Relaxed surfaces of Sb2GeTe (R3m)

Miller indices refer to the conventional cell with roughly a = 4.2 Å, c = 25.3 Å. A slab's termination, or an adsorbate's site, needn't be the most stable one. Unless it was free, the lattice is the bulk crystal's, which may come from another functional.

A (0001) slab (2 Ge, 4 Sb and 2 Te atoms), relaxed in r2SCAN with the first 4 atoms held:
8
Lattice="4.1705 0 0 -2.0852 3.6117 0 0 0 27.85" pbc="T T F"
Ge 2.085 1.204 10.856
Te 0 0 12.256
Sb 0 2.408 15.594
Sb 2.085 1.204 17.18
Sb 0 0 7.154
Sb 0 2.408 8.734
Ge 0 0 19.306
Te 0 2.408 20.7

A (11-20) slab (7 Ge, 14 Sb and 7 Te atoms), relaxed in r2SCAN:
28
Lattice="7.2234 0 0 2.4078 8.4541 0 0 0 26.7914" pbc="T T F"
Te 7.316 5.156 7.246
Sb 2.165 1.781 7.312
Ge 5.125 3.695 7.42
Sb 2.58 8.307 7.484
Sb 3.474 0.026 9.105
Sb 5.877 1.583 9.107
Ge 1.314 3.774 9.149
Te 3.713 5.114 9.313
Sb 7.163 0.031 11.22
Sb 2.358 1.532 11.323
Ge 4.828 3.736 11.425
Te 7.195 5.126 11.362
Sb 5.973 1.553 13.396
Ge 1.122 3.709 13.396
Te 3.519 5.165 13.396
Sb 5.981 8.379 13.396
Ge 4.828 3.736 15.366
Te 7.195 5.126 15.429
Sb 2.358 1.532 15.469
Sb 7.163 0.031 15.571
Te 3.713 5.114 17.479
Ge 1.314 3.774 17.642
Sb 3.474 0.026 17.687
Sb 5.877 1.583 17.684
Sb 2.58 8.307 19.307
Ge 5.125 3.695 19.371
Sb 2.165 1.781 19.479
Te 7.316 5.156 19.546

A (1 0 -1 10) slab (7 Ge, 14 Sb and 7 Te atoms), relaxed in r2SCAN with the first 12 atoms held:
28
Lattice="4.1705 0 0 0 14.7109 0 0 0 28.8447" pbc="T T F"
Sb 0 0.005 11.327
Ge 2.085 7.067 11.745
Sb 0 4.857 12.797
Sb 2.085 2.961 13.402
Te 2.085 11.812 13.367
Ge 0 10.023 13.82
Sb 2.085 7.813 14.872
Te 0 0.057 15.442
Sb 0 5.916 15.478
Ge 2.085 12.978 15.896
Sb 0 10.769 16.948
Te 2.085 3.013 17.518
Te 0 2.972 7.281
Ge 2.085 1.316 7.916
Sb 0 13.149 8.947
Te 2.085 6.005 9.192
Ge 0 4.281 9.775
Sb 2.085 11.483 9.898
Sb 2.085 1.859 10.671
Te 0 8.836 11.319
Sb 2.085 8.868 17.556
Ge 0 1.364 18.249
Sb 2.085 13.684 18.881
Te 0 6.238 19.065
Sb 0 11.848 19.613
Ge 2.085 4.614 19.745
Sb 0 2.078 20.98
Sb 2.085 0.23 21.537

A (10-17) slab (6 Ge, 12 Sb and 6 Te atoms), relaxed in r2SCAN with the first 8 atoms held:
24
Lattice="4.1705 0 0 -2.0852 11.937 0 0 0 28.1234" pbc="T T F"
Te 0 8.729 12.256
Ge 2.085 6.888 12.391
Sb 0 4.529 13.043
Sb 2.085 2.556 13.31
Te 2.085 11.279 14.814
Ge 0 9.438 14.949
Sb 2.085 7.079 15.601
Sb 0 5.106 15.868
Te 0 3.232 7.36
Ge 2.085 1.498 7.715
Sb 2.085 10.609 8.494
Sb -0.001 8.775 9.05
Te 2.085 5.942 9.723
Ge 0 4.177 10.068
Sb 2.085 1.702 10.528
Sb 2.085 11.748 11.136
Te 2.086 2.074 16.998
Ge 0 0.348 17.633
Sb 0 9.767 17.935
Sb 2.085 7.838 18.39
Te 0.001 4.933 19.27
Ge 2.086 3.183 19.516
Sb 0.001 0.672 20.463
Sb 0.001 10.692 20.733
